Relaxed structures from a DFT study of aniline adsorbed on bare TiN(111), ending in Ti

They can include metastable forms and reference structures, such as a clean host or a free molecule. Learned potentials proposed many of the starting structures, and made any amorphous part.

A slab (C6H7N37O12Ti48, net moment 2.7 μB), relaxed in r2SCAN+rVV10 with the first 48 atoms held:
110
Lattice="10.3475 0 0 -5.1737 8.9612 0 0 0 29" pbc="T T F"
O 1.725 0 5
O 6.898 0 5
O -0.862 1.494 5
O 4.311 1.494 5
O 1.725 2.987 5
O 6.898 2.987 5
O -0.862 4.481 5
O 4.311 4.481 5
O -3.449 5.974 5
O 1.725 5.974 5
O -0.862 7.468 5
O 4.311 7.468 5
Ti 3.449 0 5.95
Ti 8.623 0 5.95
Ti 0.862 1.494 5.95
Ti 6.036 1.494 5.95
Ti -1.725 2.987 5.95
Ti 3.449 2.987 5.95
Ti 0.862 4.481 5.95
Ti 6.036 4.481 5.95
Ti -1.725 5.974 5.95
Ti 3.449 5.974 5.95
Ti -4.311 7.468 5.95
Ti 0.862 7.468 5.95
N 0 0 7.17
N 5.174 0 7.17
N 2.587 1.494 7.17
N 7.761 1.494 7.17
N 0 2.987 7.17
N 5.174 2.987 7.17
N -2.587 4.481 7.17
N 2.587 4.481 7.17
N 0 5.974 7.17
N 5.174 5.974 7.17
N -2.587 7.468 7.17
N 2.587 7.468 7.17
Ti 1.725 0 8.389
Ti 6.898 0 8.389
Ti -0.862 1.494 8.389
Ti 4.311 1.494 8.389
Ti 1.725 2.987 8.389
Ti 6.898 2.987 8.389
Ti -0.862 4.481 8.389
Ti 4.311 4.481 8.389
Ti -3.449 5.974 8.389
Ti 1.725 5.974 8.389
Ti -0.862 7.468 8.389
Ti 4.311 7.468 8.389
N 3.454 0.011 9.628
N 8.618 0.004 9.626
N 0.87 1.503 9.628
N 6.038 1.496 9.634
N -1.716 2.981 9.633
N 3.454 2.996 9.631
N 0.863 4.484 9.634
N 6.041 4.478 9.624
N -1.719 5.973 9.626
N 3.444 5.977 9.625
N -4.309 7.472 9.617
N 0.853 7.473 9.633
Ti -0.005 0.022 10.826
Ti 5.172 5.972 10.836
Ti -2.567 7.474 10.827
Ti 5.16 0.009 10.882
Ti 2.595 1.506 10.88
Ti 7.757 1.483 10.879
Ti 0.015 2.981 10.881
Ti 5.184 2.993 10.874
Ti -2.575 4.476 10.868
Ti 2.587 4.493 10.874
Ti -0.008 5.966 10.878
Ti 2.576 7.476 10.869
N -3.442 5.971 12.032
N 4.303 7.473 12.032
N -3.456 8.95 12.038
N 6.901 0.009 12.106
N -0.856 1.492 12.108
N 4.322 1.502 12.102
N 1.727 3.002 12.1
N 6.904 2.993 12.094
N -0.856 4.488 12.105
N 4.317 4.49 12.09
N 1.728 5.982 12.095
N -0.868 7.471 12.109
Ti 6.046 1.509 13.212
Ti -1.721 3.014 13.192
Ti 3.456 2.999 13.193
Ti 0.87 4.498 13.211
Ti 6.051 4.529 13.22
Ti -1.797 6.028 13.233
Ti 3.485 6.011 13.224
Ti 6.001 7.408 13.205
Ti 0.882 7.483 13.192
Ti 3.532 8.927 13.233
Ti 0.901 1.423 13.252
Ti -1.807 8.957 13.255
C -2.743 7.611 14.908
C -4.968 8.931 14.907
C -3.447 8.959 14.974
C -3.546 6.354 15.099
C 4.661 7.628 15.094
C 5.386 6.413 15.345
H -0.224 0.75 15.539
H -1.851 7.606 15.537
H -3.025 5.53 15.586
H 3.686 7.693 15.578
H 2.084 0.604 15.804
H 5.182 4.476 15.983
H 3.758 5.353 15.997
N 4.771 5.402 16.072

A slab (C6H7N37O12Ti48, net moment 1 μB), relaxed in rev-vdW-DF2 with the first 48 atoms held:
110
Lattice="10.362 0 0 -5.181 8.9737 0 0 0 29.0406" pbc="T T F"
O 1.727 0 5.007
O 6.908 0 5.007
O -0.863 1.496 5.007
O 4.317 1.496 5.007
O 1.727 2.991 5.007
O 6.908 2.991 5.007
O -0.863 4.487 5.007
O 4.317 4.487 5.007
O -3.454 5.982 5.007
O 1.727 5.982 5.007
O -0.863 7.479 5.007
O 4.317 7.479 5.007
Ti 3.454 0 5.958
Ti 8.635 0 5.958
Ti 0.863 1.496 5.958
Ti 6.045 1.496 5.958
Ti -1.727 2.991 5.958
Ti 3.454 2.991 5.958
Ti 0.863 4.487 5.958
Ti 6.045 4.487 5.958
Ti -1.727 5.982 5.958
Ti 3.454 5.982 5.958
Ti -4.317 7.479 5.958
Ti 0.863 7.479 5.958
N 0 0 7.18
N 5.181 0 7.18
N 2.591 1.496 7.18
N 7.772 1.496 7.18
N 0 2.991 7.18
N 5.181 2.991 7.18
N -2.591 4.487 7.18
N 2.591 4.487 7.18
N 0 5.982 7.18
N 5.181 5.982 7.18
N -2.591 7.479 7.18
N 2.591 7.479 7.18
Ti 1.727 0 8.401
Ti 6.908 0 8.401
Ti -0.863 1.496 8.401
Ti 4.317 1.496 8.401
Ti 1.727 2.991 8.401
Ti 6.908 2.991 8.401
Ti -0.863 4.487 8.401
Ti 4.317 4.487 8.401
Ti -3.454 5.982 8.401
Ti 1.727 5.982 8.401
Ti -0.863 7.479 8.401
Ti 4.317 7.479 8.401
N 3.457 0.002 9.641
N 8.641 0 9.643
N 0.863 1.499 9.641
N 6.05 1.489 9.631
N 3.452 2.988 9.63
N 8.633 2.991 9.64
N 0.855 4.489 9.63
N 6.054 4.491 9.634
N -1.731 5.988 9.643
N 3.452 5.993 9.634
N -4.312 7.487 9.636
N 0.864 7.477 9.64
Ti 5.195 2.973 10.841
Ti 2.567 4.489 10.841
Ti 0.006 -0.001 10.895
Ti 5.186 0 10.883
Ti 2.594 1.501 10.878
Ti 7.769 1.494 10.885
Ti -0.003 2.996 10.883
Ti 7.766 4.485 10.884
Ti 0 5.979 10.885
Ti 5.198 6.011 10.857
Ti -2.594 7.483 10.895
Ti 2.591 7.473 10.884
N 4.326 4.502 12.007
N 6.905 0.008 12.117
N -0.861 1.495 12.11
N 4.32 1.485 12.107
N 1.716 2.988 12.107
N 6.923 2.984 12.111
N -0.856 4.488 12.117
N -3.45 5.993 12.132
N 1.713 5.992 12.111
N -0.865 7.48 12.11
N 4.325 7.487 12.133
N -3.456 8.971 12.122
Ti 8.615 0.032 13.214
Ti 0.854 1.483 13.214
Ti 6.015 1.551 13.237
Ti -1.687 2.994 13.22
Ti 3.486 3.048 13.181
Ti 0.926 4.489 13.238
Ti 5.994 4.462 13.196
Ti 3.457 5.926 13.196
Ti -1.689 5.981 13.214
Ti 0.846 7.514 13.22
Ti -1.733 8.959 13.214
Ti 6.026 7.446 13.3
C 5.035 3.204 14.928
C 2.848 4.467 14.929
C 5.017 5.698 15.088
C 3.552 3.161 15.237
H 5.554 2.302 15.349
C 5.793 4.462 15.287
C 3.558 5.752 15.287
H 1.807 4.466 15.35
N 5.73 6.932 15.415
H -3.767 6.762 15.938
H 5.15 7.596 15.938
H 3.21 2.569 16.092
H 6.524 4.42 16.104
H 3.157 6.365 16.104

A slab (C6H7N37O12Ti48, net moment 2.9 μB), relaxed in vdW-DF2 with the first 48 atoms held:
110
Lattice="10.6041 0 0 -5.3021 9.1834 0 0 0 29.7192" pbc="T T F"
O 1.768 0 5.124
O 7.069 0 5.124
O -0.883 1.531 5.124
O 4.418 1.531 5.124
O 1.768 3.061 5.124
O 7.069 3.061 5.124
O -0.883 4.592 5.124
O 4.418 4.592 5.124
O -3.535 6.122 5.124
O 1.768 6.122 5.124
O -0.883 7.653 5.124
O 4.418 7.653 5.124
Ti 3.534 0 6.098
Ti 8.837 0 6.098
Ti 0.883 1.531 6.098
Ti 6.186 1.531 6.098
Ti -1.768 3.061 6.098
Ti 3.534 3.061 6.098
Ti 0.883 4.592 6.098
Ti 6.186 4.592 6.098
Ti -1.768 6.122 6.098
Ti 3.534 6.122 6.098
Ti -4.418 7.653 6.098
Ti 0.883 7.653 6.098
N 0 0 7.348
N 5.302 0 7.348
N 2.651 1.531 7.348
N 7.953 1.531 7.348
N 0 3.061 7.348
N 5.302 3.061 7.348
N -2.651 4.592 7.348
N 2.651 4.592 7.348
N 0 6.122 7.348
N 5.302 6.122 7.348
N -2.651 7.653 7.348
N 2.651 7.653 7.348
Ti 1.768 0 8.597
Ti 7.069 0 8.597
Ti -0.883 1.531 8.597
Ti 4.418 1.531 8.597
Ti 1.768 3.061 8.597
Ti 7.069 3.061 8.597
Ti -0.883 4.592 8.597
Ti 4.418 4.592 8.597
Ti -3.535 6.122 8.597
Ti 1.768 6.122 8.597
Ti -0.883 7.653 8.597
Ti 4.418 7.653 8.597
N 3.534 0.002 9.861
N 8.842 0 9.86
N 0.886 1.531 9.861
N 6.187 1.533 9.854
N -1.765 3.063 9.858
N 3.535 3.062 9.857
N 0.885 4.594 9.854
N 6.189 4.596 9.863
N -1.77 6.127 9.86
N 3.536 6.128 9.863
N -4.417 7.655 9.862
N 0.884 7.656 9.858
Ti 5.302 0.009 11.128
Ti 2.658 1.542 11.131
Ti 7.947 1.535 11.126
Ti 0.008 3.066 11.128
Ti 5.306 3.054 11.113
Ti 2.643 4.591 11.113
Ti 7.95 4.59 11.125
Ti 0.007 6.119 11.126
Ti 5.316 6.147 11.124
Ti 2.651 7.65 11.125
Ti -2.663 7.65 11.144
Ti 5.306 9.172 11.144
N 7.065 0.012 12.38
N -0.879 1.529 12.372
N 4.42 1.526 12.406
N 7.088 3.049 12.387
N 1.763 3.061 12.406
N -0.871 4.594 12.38
N 4.429 4.611 12.359
N -3.536 6.132 12.428
N 1.747 6.132 12.387
N -0.887 7.656 12.372
N 4.427 7.657 12.428
N -3.537 9.179 12.391
Ti 8.814 0.042 13.504
Ti 0.866 1.508 13.51
Ti 6.176 1.564 13.541
Ti -1.714 3.064 13.508
Ti 3.552 3.092 13.549
Ti 6.183 4.549 13.506
Ti 0.918 4.601 13.541
Ti -1.72 6.123 13.504
Ti 3.499 6.099 13.506
Ti 0.859 7.701 13.508
Ti -1.777 9.157 13.51
Ti 6.183 7.649 13.633
C 5.168 3.351 15.417
C 2.969 4.621 15.418
C 3.686 3.323 15.644
C 5.899 4.628 15.69
C 5.143 5.847 15.684
C 3.71 5.892 15.69
H 5.681 2.473 15.833
H 1.952 4.626 15.835
N 5.869 7.103 15.86
H 6.84 4.601 16.228
H 3.216 6.695 16.228
H 3.295 2.646 16.396
H -3.852 6.978 16.352
H 5.319 7.806 16.352
